Relaxed surfaces of ZnSnIn2As4 (I-42m)

Miller indices refer to the conventional cell with roughly a = 6.0 Å, c = 12.1 Å. A slab's termination, or an adsorbate's site, needn't be the most stable one. Unless it was free, the lattice is the bulk crystal's, which may come from another functional.

A (110) slab (12 As, 6 In, 3 Sn and 3 Zn atoms), relaxed in r2SCAN+rVV10 with the first 8 atoms held:
24
Lattice="7.3138 0 0 -2.4601 6.8876 0 0 0 24.9659" pbc="T T F"
As 3.593 2.622 11.383
In 3.657 0 11.476
In -1.23 3.444 11.476
As -1.294 6.066 11.57
Zn 0 0 13.583
As -0.006 2.467 13.583
Sn 2.427 3.444 13.583
As 2.528 6.064 13.583
As 3.408 2.753 6.997
As -1.422 6.156 7.084
In 3.369 0.298 7.721
In 5.706 3.615 7.721
Zn 2.542 3.363 9.236
Sn 7.299 0.011 9.362
As 0.149 2.631 9.366
As 2.426 5.862 9.366
As -1.24 6.028 15.569
As 3.605 2.614 15.763
In -1.196 3.4 15.771
In 1.249 6.87 15.771
Sn 6.992 0.227 17.341
Zn 2.072 3.694 17.315
As -0.044 2.685 18.06
As 2.31 6.025 18.06

A (102) slab (20 As, 10 In, 5 Sn and 5 Zn atoms), relaxed in r2SCAN+rVV10:
40
Lattice="5.9581 0 0 0 16.8809 0 0 0 22.9702" pbc="T T F"
As 1.479 12.558 6.92
As 1.471 4.155 7.016
As 1.371 8.522 7.04
As 1.323 0.022 7.084
In 2.682 6.389 7.72
Zn 2.609 10.551 7.671
In 2.654 14.715 7.685
Sn 2.71 2.025 7.808
As 4.513 10.571 9.208
In 0.185 12.655 9.201
In 0.109 4.212 9.333
Sn 0.114 8.476 9.322
As 4.672 14.863 9.345
Zn 0.202 16.835 9.332
As 4.692 1.969 9.449
As 4.546 6.342 9.511
In 3.082 10.592 11.401
As 1.512 16.856 11.441
As 1.643 4.301 11.488
Zn 3.056 6.338 11.485
As 1.643 8.374 11.482
As 1.512 12.7 11.529
Sn 3.142 14.778 11.485
In 3.082 2.083 11.569
As 4.546 6.333 13.459
As 4.692 10.706 13.521
Sn 0.114 4.199 13.648
In 0.109 8.463 13.638
Zn 0.202 12.721 13.639
As 4.672 14.693 13.625
In 0.185 0.02 13.769
As 4.513 2.104 13.762
In 2.682 6.286 15.25
Sn 2.71 10.65 15.163
Zn 2.609 2.124 15.299
In 2.654 14.841 15.285
As 1.371 4.153 15.93
As 1.323 12.653 15.886
As 1.471 8.52 15.954
As 1.479 0.117 16.05

A (103) slab (32 As, 16 In, 8 Sn and 8 Zn atoms), relaxed in r2SCAN+rVV10:
64
Lattice="5.9581 0 0 0 21.5048 0 0 0 27.5911" pbc="T T F"
As 4.441 5.257 7.328
Sn 5.292 2.768 7.75
As 2.211 15.575 7.783
As 4.251 9.521 8.19
As 1.379 20.244 8.182
In 5.594 7.256 8.476
In 2.71 18.016 8.584
As 4.009 14.081 8.687
As 1.62 2.741 9.106
Zn 2.681 0.496 9.192
Zn 5.886 10.707 9.349
In 3.007 4.941 9.533
In 0.092 15.623 9.491
As 1.491 6.98 10.279
As 4.656 17.766 10.272
Sn 3.027 9.101 10.495
Sn 0.12 19.915 10.457
As 4.496 0.48 10.809
As 1.6 11.291 10.879
In 3.158 13.564 11.104
In 0.099 2.559 11.288
As 4.547 4.684 11.685
As 1.499 15.466 11.759
Zn 3.057 17.366 12.134
Zn 0.03 6.587 12.259
As 4.602 8.621 12.541
As 1.685 19.394 12.516
In 3.091 0.044 13.01
In 0.043 10.814 12.982
As 4.419 12.878 13.344
As 1.478 2.088 13.453
Sn 3.029 4.176 13.761
Sn 0.05 14.92 13.83
As 4.457 17.009 14.138
As 1.44 6.218 14.247
In 3.022 8.283 14.61
In 0.112 19.053 14.581
As 1.623 10.476 15.05
As 4.664 21.207 15.075
Zn 3.009 12.509 15.332
Zn 0.078 1.731 15.457
As 4.478 3.631 15.832
As 1.568 14.413 15.906
In 3.078 16.538 16.303
In 0.179 5.533 16.487
As 4.579 7.806 16.712
As 1.517 18.617 16.782
Sn 0.048 9.996 17.096
Sn 3.099 20.686 17.134
As 1.677 1.33 17.319
As 4.47 12.117 17.312
In 3.071 3.474 18.101
In 0.028 14.155 18.058
Zn 2.907 8.39 18.242
Zn 5.66 18.601 18.4
As 4.599 16.356 18.485
As 1.03 5.015 18.904
In 5.689 1.081 19.007
In 2.615 11.84 19.115
As 1.271 9.576 19.401
As 4.358 20.358 19.409
As 5.19 3.521 19.808
Sn 2.313 16.328 19.841
As 1.462 13.84 20.264

A (211) slab (16 As, 8 In, 4 Sn and 4 Zn atoms), relaxed in r2SCAN+rVV10 with the first 12 atoms held:
32
Lattice="7.3138 0 0 0.0333 11.1574 0 0 0 24.4895" pbc="T T F"
In 6.117 5.582 10.421
As 3.626 6.378 10.645
Zn 4.887 1.598 11.071
As 2.561 2.361 11.382
In 3.69 8.771 11.721
As 1.199 9.497 12.118
Sn 2.46 4.787 12.371
As 0.027 5.691 12.74
In 1.23 0.803 13.022
As 6.053 1.599 13.245
Zn 0.033 7.976 13.672
As 5.021 8.739 13.983
As 2.226 4.1 7.319
Sn 4.25 2.654 7.801
As 1.019 11.049 7.852
In 3.545 11.042 8.266
As 7.215 7.077 8.524
Zn 2.033 5.99 8.838
In 1.192 2.299 9.05
As 6.075 3.132 9.556
Sn 0.175 9.371 9.702
As 5.077 10.401 10.215
In 6.174 3.942 14.451
As 3.574 4.742 14.765
Sn 5.021 0.048 15.002
In 3.164 7.336 15.203
As 2.594 0.886 15.315
Zn 1.951 3.185 15.788
As 0.826 7.834 16.086
In 0.931 10.386 16.351
As 7.103 3.22 16.827
As 6.326 0.868 17.192
